Relaxed structures from a DFT study of interstitial H near the interface of amorphous HfO2 on amorphous InGaZn4O7

They can include metastable forms and reference structures, such as a clean host or a free molecule. Learned potentials proposed many of the starting structures, and made any amorphous part.

A periodic cell (Ga11HHf40In11O157Zn44, charge -1), relaxed in r2SCAN:
264
Lattice="11 0 0 0 11 0 0 0 26.5684" pbc="T T T"
O 4.38 8.618 0.024
O 10.912 7.057 0.545
O 2.961 6.439 0.613
In 1.5 2.524 0.838
O 6.755 8.951 0.915
O 9.732 9.473 0.907
Zn 7.322 7.101 1.145
O 1.934 9.993 1.159
Zn 0.155 10.78 1.214
O 6.175 5.537 1.281
O 1.288 4.482 1.429
Zn 2.911 8.361 1.424
Zn 5.891 1.804 1.451
O 5.214 10.975 1.48
In 7.984 10.486 1.62
O 10.86 1.579 2.019
Zn 4.428 5.972 1.969
Zn 3.359 0.065 2.09
Zn 10.152 7.889 2.207
O 7.789 1.451 2.263
O 2.633 1.837 2.45
O 5.348 3.281 2.521
O 8.89 4.13 2.647
Zn 5.543 9.134 2.568
Zn 6.912 4.354 2.693
Ga 9.282 2.366 2.778
O 8.402 7.251 2.774
O 4.226 7.787 2.809
Zn 1.446 5.18 3.193
O 3.433 5.415 3.575
O 0.102 6.531 3.607
O 7.051 9.962 3.581
Zn 0.977 1.85 3.719
In 3.729 3.217 3.756
O 10.281 9.195 3.879
O 4.007 10.545 3.93
In 9.026 5.715 4.12
Zn 5.791 0.262 4.376
O 1.692 3.544 4.391
O 9.948 1.883 4.503
O 2.196 8.368 4.493
Zn 8.229 8.756 4.545
O 7.074 4.885 4.597
Ga 3.59 7.015 4.614
Ga 0.415 7.966 4.747
Zn 10.163 10.951 4.729
O 5.041 2.062 5.007
O 1.29 0.303 5.062
Ga 2.76 10.03 5.134
Zn 6.391 3.362 5.49
O 5.077 7.403 5.626
O 8.282 7.2 5.663
O 10.066 4.975 5.841
Zn 1.062 4.706 5.894
Zn 9.581 3.079 6.108
Zn 6.526 6.148 6.088
O 8.891 10.341 6.072
O 2.424 6.115 6.2
O 6.013 10.847 6.361
Ga 1.202 1.361 6.622
O 0.123 7.937 6.554
O 7.789 2.41 6.714
Zn 5.378 8.978 6.705
Zn 4.697 1.324 6.764
O 3.303 9.478 6.849
Ga 7.705 0.493 6.907
O 0.489 3.016 6.904
O 5.364 4.512 6.867
In 9.484 6.577 7.317
O 2.869 1.12 7.376
Zn 10.239 9.568 7.359
Zn 3.711 5.287 7.466
Zn 2.01 7.681 7.528
O 0.075 0.338 7.673
O 7.661 5.519 7.945
O 6.365 8.336 8.306
In 6.622 3.642 8.401
Ga 2.691 10.468 8.443
O 5.237 2.024 8.508
O 7.719 0.269 8.726
Zn 0.658 3.895 8.699
O 10.722 5.589 8.728
O 9.433 8.4 8.741
O 3.483 6.909 8.816
O 1.459 9.121 8.81
O 2.621 4.155 8.867
Zn 3.332 2.368 9.201
Ga 0.251 0.944 9.416
Zn 4.652 8.36 9.384
Zn 5.779 0.527 9.587
In 6.748 6.451 9.571
O 4.215 10.254 9.58
O 2.056 0.791 9.812
O 10.69 2.616 9.81
In 7.729 9.342 9.768
O 5.349 4.907 10.04
In 10.962 8.954 10.296
Zn 8.292 1.369 10.398
O 7.382 3.127 10.42
In 3.295 5.521 10.429
O 10.126 10.901 10.382
Ga 10.301 5.926 10.458
O 6.064 8.012 10.816
O 8.445 6.137 10.873
O 4.064 2.118 11.056
O 0.556 7.124 11.084
O 6.933 10.996 11.087
Zn 5.579 3.366 11.347
In 3.352 0.005 11.507
O 8.953 8.883 11.496
Zn 8.427 4.281 11.622
O 10.424 4.567 11.733
Zn 10.782 2.639 11.761
O 1.61 9.818 11.936
O 2.284 4.619 12.086
O 3.728 6.886 12.127
Zn 2.089 7.97 12.148
Zn 9.408 10.644 12.226
O 9.098 1.619 12.293
Zn 2.738 2.696 12.39
Zn 8.304 7.392 12.514
Ga 5.193 7.966 12.494
O 4.718 9.746 12.593
Zn 6.389 10.795 12.922
O 1.019 1.843 13
Zn 0.602 5.468 13.043
O 5.158 4.019 13.176
O 6.539 7.067 13.413
O 3.724 0.953 13.478
O 8.197 4.134 13.571
Zn 3.512 5.161 13.591
Zn 1.057 10.888 13.665
O 6.55 1.624 13.791
Ga 8.274 2.294 13.839
O 1.39 7.159 13.769
Zn 6.49 5.12 13.947
O 9.536 6.702 13.88
O 10.211 10.014 13.88
Zn 10.744 8.158 14.284
O 7.141 9.618 14.306
O 2.966 3.237 14.398
O 10.954 4.309 14.647
Zn 4.087 10.284 14.596
Hf 4.813 2.255 14.668
O 4.506 8.259 14.792
O 2.174 9.784 14.906
Hf 1.15 2.726 14.985
O 9.301 1.556 15.181
Hf 9.28 5.279 15.306
O 3.109 5.792 15.435
Hf 2.572 7.748 15.4
Hf 8.735 10.359 15.361
Hf 6.499 7.872 15.513
O 7.254 5.92 15.6
O 0.957 0.92 15.672
O 4.775 0.716 16.037
O 5.115 3.789 16.047
O 0.629 7.985 16.136
O 8.46 8.37 16.105
O 8.201 3.795 16.243
O 7.538 0.482 16.562
O 10.221 10.032 16.637
O 1.87 3.331 16.823
Hf 1.292 10.289 16.86
O 5.371 6.559 17.024
O 5.888 9.102 17.044
Hf 3.411 4.663 17.101
O 9.805 6.036 17.107
Hf 8.744 2.093 17.203
O 2.874 8.761 17.206
Hf 6.601 4.732 17.358
Hf 10.077 8.043 17.426
Hf 5.84 0.074 17.669
O 1.958 0.658 18.138
O 10.271 3.523 18.054
Hf 4.461 7.931 18.178
O 10.154 1.045 18.293
O 7.248 2.857 18.325
O 2.983 6.22 18.352
Hf 0.928 2.289 18.497
O 4.896 4.277 18.505
O 0.325 9.37 18.628
O 7.687 5.845 18.752
O 8.75 8.654 18.914
O 7.48 0.257 19.026
O 4.678 9.889 18.973
O 5.093 1.485 19.215
O 2.315 3.775 19.242
Hf 9.585 5.113 19.161
O 0.29 6.799 19.302
Hf 9.361 10.604 19.536
O 5.608 7.416 19.834
Hf 4.194 3.215 20.068
Hf 1.843 5.64 20.09
Hf 7.652 7.636 20.245
Hf 7.212 1.982 20.3
Hf 1.06 8.736 20.347
O 8.653 3.633 20.363
O 0.626 1.979 20.505
Hf 4.352 10.962 20.581
O 10.942 4.654 20.731
O 2.734 7.533 20.676
O 8.987 1.113 20.831
O 2.405 10.243 20.756
O 8.978 6.38 20.925
O 10.888 10.331 21.009
O 5.905 3.418 21.095
O 3.33 1.659 21.181
O 3.556 4.939 21.232
O 8.389 9.506 21.295
O 6.164 0.518 21.429
Hf 10.014 2.735 21.547
Hf 4.689 7.373 21.679
Hf 1.569 0.746 21.878
O 4.76 9.427 21.887
O 10.985 7.912 21.981
O 6.751 7.954 22.135
O 1.406 5.859 22.332
Hf 10.205 5.881 22.455
O 7.85 2.531 22.656
O 5.733 5.886 22.651
Hf 6.656 10.017 22.672
Hf 9.924 9.858 22.788
O 10.806 1.129 22.944
O 1.688 3.075 22.883
Hf 6.534 4.061 22.953
Hf 2.88 4.532 23.128
O 10.292 3.921 23.198
O 1.245 9.684 23.227
O 8.28 5.484 23.425
O 3.596 7.441 23.401
Hf 1.553 7.655 23.447
O 8.321 10.889 23.531
O 4.622 3.449 23.599
O 2.405 0.844 23.81
O 8.937 8.243 23.771
Hf 7.119 7.075 24.071
O 5.75 0.592 24.22
Hf 0.501 2.429 24.503
O 10.953 6.734 24.462
O 6.178 8.913 24.475
Hf 7.727 1.489 24.632
Hf 4.083 1.849 24.831
O 2.453 5.665 24.778
Zn 9.134 4.12 24.887
O 7.196 3.573 24.957
O 10.518 9.972 24.98
O 9.537 2.032 25.124
O 5.619 6.115 25.232
Hf 1.882 10.401 25.202
O 2.001 8.341 25.327
H 10.063 10.734 25.374
O 2.399 2.916 25.506
Hf 3.912 7.113 25.453
O 10.981 4.102 25.699
Hf 9.816 8.048 25.685
O 3.716 0.034 25.791
O 8.184 7.002 25.917
O 0.815 0.916 26.079
Hf 5.617 10.164 26.058
O 7.376 0.31 26.269
O 5.138 2.573 26.341
Zn 5.931 4.38 26.273
Hf 1.101 5.646 26.373

A periodic cell (Ga11HHf40In11O157Zn44, charge +1), relaxed in HSE06:
264
Lattice="11 0 0 0 11 0 0 0 26.5684" pbc="T T T"
O 4.387 8.628 0.149
O 10.95 7.108 0.54
O 2.942 6.49 0.668
In 1.44 2.497 0.866
O 6.777 8.945 0.898
O 9.722 9.488 0.87
Zn 7.354 7.081 1.106
Zn 0.19 10.739 1.129
O 6.174 5.535 1.31
Zn 5.918 1.788 1.424
O 1.276 4.465 1.466
Zn 2.874 8.361 1.486
O 1.898 9.97 1.494
O 5.176 10.974 1.494
In 7.983 10.481 1.572
O 10.847 1.558 2.025
Zn 4.43 6.015 1.978
Zn 3.346 0.08 2.177
Zn 10.174 7.89 2.187
O 7.823 1.415 2.259
O 2.615 1.865 2.479
Zn 5.548 9.131 2.5
O 5.377 3.233 2.553
O 8.887 4.103 2.696
Zn 6.905 4.359 2.711
Ga 9.29 2.344 2.789
O 8.433 7.227 2.78
O 4.247 7.796 2.886
Zn 1.478 5.169 3.212
O 3.458 5.415 3.613
O 7.057 9.945 3.562
Zn 0.984 1.848 3.735
In 3.74 3.21 3.737
O 0.117 6.502 3.654
O 10.271 9.167 3.909
O 3.997 10.575 4.015
In 9.041 5.691 4.131
Zn 5.793 0.216 4.401
O 1.731 3.532 4.435
Zn 8.226 8.668 4.431
O 9.965 1.869 4.51
O 7.086 4.876 4.623
Ga 3.625 7.037 4.618
O 2.196 8.348 4.582
Zn 10.154 10.93 4.741
Ga 0.408 7.945 4.772
O 5.03 2.078 5.029
O 1.283 0.302 5.1
Ga 2.744 10.026 5.173
Zn 6.375 3.366 5.513
O 8.289 7.184 5.666
O 5.059 7.388 5.709
Zn 1.056 4.685 5.918
O 10.053 4.958 5.86
Zn 9.579 3.062 6.113
Zn 6.53 6.145 6.093
O 8.903 10.407 6.116
O 2.394 6.09 6.266
O 6.022 10.855 6.384
O 0.089 7.929 6.573
Ga 1.198 1.347 6.657
O 7.781 2.421 6.74
Zn 4.685 1.318 6.769
Zn 5.368 8.986 6.76
Ga 7.698 0.511 6.947
O 0.478 2.993 6.927
O 5.365 4.513 6.898
O 3.305 9.502 6.885
In 9.469 6.568 7.325
O 2.866 1.128 7.402
Zn 10.2 9.564 7.37
Zn 3.715 5.306 7.499
Zn 1.997 7.662 7.555
O 0.117 0.299 7.714
O 7.636 5.535 7.99
In 6.584 3.672 8.436
O 6.351 8.35 8.366
O 5.25 2.031 8.504
Ga 2.675 10.462 8.473
Zn 0.649 3.893 8.727
O 10.68 5.574 8.736
O 9.4 8.39 8.748
O 7.709 0.268 8.754
O 1.466 9.095 8.837
O 2.617 4.155 8.902
O 3.496 6.902 8.858
Zn 3.33 2.362 9.213
Ga 0.257 0.924 9.448
Zn 4.641 8.36 9.471
Zn 5.751 0.54 9.612
In 6.749 6.469 9.614
O 4.201 10.256 9.6
O 2.058 0.779 9.829
O 10.703 2.594 9.82
In 7.714 9.351 9.799
O 5.358 4.912 10.033
In 10.941 8.943 10.285
Zn 8.26 1.367 10.433
O 7.371 3.136 10.408
O 10.13 10.873 10.387
In 3.309 5.517 10.454
Ga 10.279 5.93 10.466
O 8.432 6.127 10.883
O 6.067 7.995 10.862
O 4.078 2.099 11.045
O 0.521 7.136 11.072
O 6.913 10.989 11.09
Zn 5.572 3.361 11.363
O 8.934 8.872 11.486
In 3.335 10.995 11.531
Zn 8.428 4.28 11.641
O 10.425 4.567 11.719
Zn 10.773 2.639 11.776
O 1.604 9.826 11.939
O 2.306 4.614 12.08
O 3.707 6.925 12.066
Zn 2.054 7.973 12.164
Zn 9.422 10.626 12.232
O 9.086 1.611 12.289
Zn 2.755 2.685 12.407
Zn 8.295 7.396 12.546
Ga 5.165 7.96 12.561
O 4.709 9.747 12.586
Zn 6.369 10.793 12.935
O 1.026 1.855 12.988
Zn 0.559 5.464 13.075
O 5.148 4.022 13.169
O 6.531 7.041 13.427
O 3.727 0.956 13.457
O 8.184 4.114 13.57
Zn 3.491 5.129 13.614
Zn 1.044 10.884 13.692
O 6.544 1.624 13.779
O 1.384 7.142 13.775
Ga 8.269 2.283 13.851
O 9.541 6.677 13.891
O 10.198 9.994 13.878
Zn 6.489 5.096 13.983
Zn 10.738 8.141 14.321
O 7.156 9.603 14.287
O 2.963 3.218 14.419
Zn 4.066 10.276 14.605
Hf 4.814 2.245 14.674
O 10.935 4.289 14.651
O 4.501 8.224 14.736
O 2.173 9.751 14.905
Hf 1.141 2.713 14.99
O 9.29 1.543 15.184
Hf 9.279 5.277 15.353
O 3.105 5.779 15.429
Hf 2.562 7.734 15.417
Hf 8.73 10.348 15.366
Hf 6.494 7.859 15.519
O 0.963 0.886 15.615
O 7.264 5.912 15.62
O 4.767 0.706 16.022
O 5.123 3.788 16.032
O 8.459 8.366 16.109
O 0.627 7.968 16.156
O 8.2 3.786 16.253
O 7.529 0.476 16.551
O 10.23 10.023 16.622
O 1.833 3.333 16.826
Hf 1.29 10.292 16.864
O 5.372 6.566 17.02
O 5.861 9.106 17.008
Hf 3.397 4.642 17.092
O 9.809 6.043 17.149
Hf 8.729 2.078 17.218
O 2.879 8.77 17.199
Hf 6.59 4.724 17.371
Hf 10.065 8.059 17.441
Hf 5.841 0.068 17.657
O 1.93 0.701 18.09
O 10.247 3.516 18.078
Hf 4.454 7.931 18.18
O 10.141 1.044 18.307
O 7.244 2.862 18.333
O 2.967 6.21 18.304
Hf 0.909 2.312 18.517
O 4.876 4.248 18.492
O 0.29 9.405 18.649
O 7.673 5.826 18.769
O 8.737 8.665 18.921
O 7.489 0.276 19.007
O 4.726 9.88 18.965
O 5.09 1.487 19.224
Hf 9.543 5.09 19.195
O 2.31 3.779 19.256
O 0.324 6.865 19.379
Hf 9.358 10.604 19.556
O 5.626 7.416 19.818
Hf 4.18 3.223 20.084
Hf 1.869 5.676 20.073
Hf 7.19 1.965 20.295
Hf 7.653 7.645 20.26
O 8.622 3.631 20.4
Hf 1.049 8.742 20.353
O 0.619 1.989 20.529
O 2.773 7.586 20.576
O 2.387 10.283 20.555
Hf 4.347 10.96 20.554
O 10.933 4.656 20.749
O 8.968 1.108 20.848
O 9.008 6.401 20.916
O 5.896 3.398 21.116
O 3.616 5.051 21.148
O 10.866 10.329 21.066
O 3.315 1.645 21.185
O 8.333 9.495 21.297
O 6.158 0.488 21.424
Hf 9.993 2.712 21.567
Hf 4.677 7.384 21.635
Hf 1.568 0.677 21.813
O 4.712 9.426 21.891
O 6.706 7.926 22.137
O 10.935 7.996 22.085
O 1.422 5.979 22.292
Hf 10.264 5.878 22.418
O 7.856 2.508 22.7
O 5.664 5.86 22.671
Hf 6.613 9.983 22.67
Hf 9.847 9.846 22.842
Hf 6.585 4.086 22.935
O 10.87 1.222 22.952
O 1.883 3.419 23.04
O 1.657 9.748 23.018
Hf 3.141 4.845 23.141
O 10.315 3.909 23.224
O 3.537 7.223 23.343
O 8.268 5.502 23.38
Hf 1.512 7.729 23.471
O 8.261 10.901 23.545
O 4.691 3.503 23.66
O 2.317 1.057 23.783
O 8.787 8.3 23.813
Hf 7.09 7.07 24.104
O 5.727 0.606 24.213
Hf 0.68 2.573 24.394
O 10.95 6.718 24.473
O 6.034 8.88 24.481
Hf 7.59 1.482 24.606
O 10.783 9.648 24.716
Hf 4.046 1.915 24.847
Zn 9.163 4.232 24.897
O 2.467 5.684 24.892
O 7.282 3.596 24.965
Hf 1.822 10.459 24.994
O 9.525 1.968 25.195
O 5.576 6.124 25.262
O 2.166 8.442 25.267
Hf 3.89 7.182 25.492
Hf 9.838 8.09 25.644
O 3.664 0.037 25.713
O 2.43 2.897 25.658
O 10.979 4.081 25.73
H 9.95 1.398 25.849
O 8.201 6.941 25.895
O 0.757 0.893 26.052
Hf 5.552 10.17 26.066
Zn 5.953 4.404 26.249
O 7.306 0.339 26.28
O 5.219 2.566 26.309
Hf 1.093 5.632 26.414

A periodic cell (Ga11HHf40In11O157Zn44, net moment 1 μB), relaxed in HSE06:
264
Lattice="11 0 0 0 11 0 0 0 26.5684" pbc="T T T"
O 4.335 8.664 0.105
O 10.925 7.104 0.507
O 2.926 6.513 0.625
In 1.459 2.522 0.841
O 6.759 9.001 0.856
O 9.713 9.487 0.854
Zn 0.14 10.81 0.986
Zn 7.305 7.132 1.083
O 6.173 5.555 1.301
Zn 5.872 1.8 1.388
O 1.303 4.492 1.448
Zn 2.827 8.405 1.4
O 5.08 0.006 1.462
In 7.992 10.524 1.518
O 1.72 9.91 1.821
Zn 4.4 6.011 1.898
O 10.853 1.597 1.982
Zn 10.154 7.845 2.138
Zn 3.275 0.082 2.231
O 7.805 1.431 2.274
Zn 5.498 9.241 2.41
O 2.606 1.889 2.477
O 5.371 3.239 2.549
Ga 9.291 2.367 2.746
O 8.88 4.132 2.672
Zn 6.894 4.364 2.697
O 8.415 7.299 2.809
O 4.282 7.832 2.765
H 0.615 9.596 3.116
Zn 1.5 5.183 3.203
O 7.022 9.971 3.526
O 3.483 5.472 3.607
O 0.114 6.525 3.615
Zn 0.976 1.89 3.719
In 3.745 3.235 3.748
O 10.836 9.321 3.691
O 4.018 10.559 4.014
In 9.023 5.692 4.13
Zn 5.795 0.269 4.391
O 1.734 3.572 4.425
Zn 7.809 8.527 4.427
O 9.985 1.894 4.472
Ga 3.805 7.139 4.463
O 7.068 4.88 4.613
O 2.323 8.315 4.646
Ga 0.564 7.849 4.792
Zn 10.202 10.96 4.753
O 5.018 2.085 5.033
O 1.322 0.322 5.105
Ga 2.788 10.045 5.215
Zn 6.385 3.357 5.512
O 8.261 7.183 5.65
O 5.186 7.455 5.606
Zn 1.022 4.66 5.944
O 10.025 4.968 5.85
O 8.934 10.387 6.042
Zn 9.572 3.06 6.099
Zn 6.519 6.098 6.149
O 2.264 6.039 6.438
O 6.055 10.862 6.358
O 0.035 7.952 6.51
Ga 1.212 1.356 6.666
O 7.79 2.412 6.718
Zn 4.696 1.304 6.777
Zn 5.384 9.005 6.781
Ga 7.733 0.501 6.911
O 0.453 2.984 6.932
O 5.346 4.512 6.905
O 3.39 9.563 6.905
In 9.457 6.576 7.322
O 2.871 1.148 7.425
Zn 10.202 9.572 7.357
Zn 3.67 5.242 7.522
O 0.113 0.3 7.703
Zn 1.932 7.546 7.676
O 7.627 5.539 7.974
In 6.588 3.655 8.44
O 6.355 8.338 8.369
O 5.259 2.013 8.511
Ga 2.688 10.45 8.478
O 7.739 0.245 8.72
Zn 0.647 3.895 8.732
O 10.693 5.589 8.727
O 9.42 8.39 8.732
O 1.461 9.078 8.805
O 2.61 4.126 8.945
O 3.51 6.885 8.905
Zn 3.335 2.338 9.219
Ga 0.253 0.923 9.439
Zn 4.646 8.355 9.484
Zn 5.772 0.514 9.598
In 6.735 6.453 9.621
O 4.205 10.249 9.619
O 2.048 0.75 9.832
O 10.689 2.589 9.814
In 7.73 9.335 9.786
O 5.364 4.886 10.052
In 10.954 8.948 10.294
Zn 8.286 1.358 10.404
O 7.38 3.118 10.411
O 10.128 10.874 10.385
In 3.322 5.494 10.481
Ga 10.282 5.932 10.461
O 8.435 6.124 10.875
O 6.067 7.987 10.872
O 4.071 2.087 11.056
O 0.535 7.13 11.059
O 6.939 10.978 11.075
Zn 5.58 3.331 11.372
O 8.949 8.86 11.479
In 3.334 10.988 11.537
Zn 8.429 4.274 11.629
O 10.424 4.564 11.711
Zn 10.762 2.632 11.769
O 1.601 9.804 11.928
O 2.289 4.61 12.097
O 3.715 6.898 12.111
Zn 2.06 7.953 12.164
Zn 9.405 10.621 12.229
O 9.082 1.604 12.29
Zn 2.743 2.683 12.401
Zn 8.294 7.39 12.536
Ga 5.166 7.959 12.571
O 4.714 9.748 12.588
Zn 6.374 10.793 12.921
O 1.017 1.842 12.973
Zn 0.559 5.455 13.072
O 5.142 4.016 13.174
O 6.538 7.043 13.429
O 3.711 0.948 13.464
O 8.177 4.113 13.559
Zn 3.489 5.133 13.62
Zn 1.037 10.873 13.681
O 6.531 1.624 13.768
Ga 8.258 2.281 13.843
O 1.374 7.139 13.776
O 9.535 6.672 13.885
O 10.192 9.988 13.874
Zn 6.486 5.099 13.967
Zn 10.729 8.136 14.322
O 7.156 9.605 14.28
O 2.949 3.214 14.408
O 10.92 4.279 14.639
Zn 4.066 10.275 14.606
Hf 4.799 2.249 14.669
O 4.5 8.225 14.734
O 2.168 9.748 14.894
Hf 1.126 2.703 14.972
O 9.279 1.542 15.178
Hf 9.267 5.27 15.341
O 3.088 5.778 15.434
Hf 2.558 7.734 15.413
Hf 8.727 10.346 15.365
Hf 6.496 7.86 15.519
O 0.949 0.878 15.601
O 7.254 5.91 15.612
O 4.759 0.709 16.017
O 5.089 3.784 16.035
O 8.457 8.364 16.105
O 8.175 3.782 16.232
O 0.626 7.967 16.153
O 7.521 0.473 16.546
O 10.225 10.017 16.62
O 1.809 3.33 16.803
Hf 1.284 10.291 16.856
O 5.366 6.578 17.008
O 5.859 9.112 17.005
Hf 3.369 4.641 17.1
O 9.801 6.041 17.129
Hf 8.709 2.086 17.208
O 2.879 8.778 17.188
Hf 6.573 4.727 17.36
Hf 10.073 8.053 17.45
Hf 5.829 0.078 17.653
O 10.222 3.524 18.048
O 1.914 0.713 18.072
Hf 4.454 7.938 18.171
O 10.122 1.049 18.289
O 7.217 2.865 18.318
O 2.954 6.229 18.303
Hf 0.884 2.32 18.491
O 4.859 4.272 18.486
O 0.298 9.405 18.634
O 7.655 5.825 18.739
O 8.727 8.67 18.911
O 7.464 0.287 19.005
O 4.714 9.886 18.956
O 5.069 1.496 19.202
O 2.291 3.803 19.208
Hf 9.524 5.104 19.173
O 0.286 6.873 19.334
Hf 9.333 10.614 19.542
O 5.606 7.426 19.822
Hf 4.158 3.237 20.069
Hf 1.831 5.687 20.056
Hf 7.171 1.983 20.296
Hf 7.63 7.682 20.27
O 8.614 3.632 20.364
Hf 1.038 8.766 20.355
O 0.592 2.01 20.499
O 2.366 10.314 20.526
Hf 4.323 10.976 20.536
O 2.733 7.578 20.599
O 10.91 4.678 20.716
O 8.948 1.117 20.836
O 8.955 6.402 20.911
O 10.843 10.342 21.03
O 3.291 1.671 21.148
O 5.868 3.415 21.093
O 3.552 5.013 21.166
O 8.312 9.514 21.274
O 6.123 0.519 21.421
Hf 9.972 2.734 21.55
Hf 4.657 7.389 21.65
Hf 1.543 0.715 21.784
O 4.679 9.446 21.874
O 6.677 7.978 22.14
O 10.911 7.992 22.05
O 1.375 5.958 22.287
Hf 10.2 5.886 22.427
O 7.823 2.534 22.656
O 5.695 5.889 22.652
Hf 6.557 10.034 22.692
Hf 9.829 9.867 22.808
O 10.822 1.161 22.924
Hf 6.516 4.075 22.944
O 1.625 9.718 22.943
O 1.72 3.312 22.978
Hf 2.953 4.724 23.119
O 10.269 3.939 23.178
O 3.52 7.282 23.337
O 8.241 5.497 23.408
Hf 1.489 7.716 23.439
O 8.24 10.887 23.545
O 4.596 3.496 23.611
O 2.338 1.023 23.718
O 8.783 8.285 23.776
Hf 7.073 7.078 24.078
O 5.689 0.601 24.221
O 10.924 6.722 24.447
Hf 0.518 2.49 24.458
O 5.996 8.889 24.478
Hf 7.732 1.522 24.622
O 10.763 9.658 24.68
Hf 4.025 1.902 24.824
O 2.439 5.698 24.848
O 7.156 3.59 24.942
Zn 9.112 4.147 24.871
Hf 1.81 10.451 24.893
O 9.519 2.1 25.084
O 5.561 6.145 25.259
O 2.113 8.447 25.253
Hf 3.878 7.199 25.44
O 2.357 2.899 25.585
Hf 9.822 8.097 25.602
O 3.606 0.032 25.709
O 10.958 4.111 25.719
O 8.167 7.001 25.894
O 0.817 0.851 26.024
Hf 5.518 10.214 26.018
Zn 5.891 4.414 26.241
O 7.241 0.417 26.295
O 5.077 2.62 26.339
Hf 1.074 5.635 26.378
